Relaxed structures: Rb3CsCl3I

In Rb3CsCl3I, one I atom in 4 was replaced by Se or Te. All runs used one cell of 32 atoms, in which the atoms and the lattice relaxed.

Rb3CsCl3I (Pm-3m), relaxed in PBE (VASP):
{"group": "Pm-3m", "cell": {"a": 7.04}, "sites": [["Cl", "3c", 0, 0.5, 0.5], ["Cs", "1b", 0.5, 0.5, 0.5], ["I", "1a", 0, 0, 0], ["Rb", "3d", 0, 0, 0.5]]}

Se substituting for I in Rb3CsCl3I (Pm-3m), 1 in 4, spin-polarized, relaxed in PBE (VASP):
{"group": "Im-3m", "cell": {"a": 14.016}, "sites": [["Cl", "24h", 0, 0.2493, 0.2493], ["Cs", "8c", 0.25, 0.25, 0.25], ["I", "6b", 0, 0, 0.5], ["Rb", "12d", 0, 0.25, 0.5], ["Rb", "12e", 0, 0, 0.245], ["Se", "2a", 0, 0, 0]]}

Te substituting for I in Rb3CsCl3I (Pm-3m), 1 in 4, spin-polarized, relaxed in PBE (VASP):
{"group": "Im-3m", "cell": {"a": 14.089}, "sites": [["Cl", "24h", 0, 0.2505, 0.2505], ["Cs", "8c", 0.25, 0.25, 0.25], ["I", "6b", 0, 0, 0.5], ["Rb", "12d", 0, 0.25, 0.5], ["Rb", "12e", 0, 0, 0.2512], ["Te", "2a", 0, 0, 0]]}
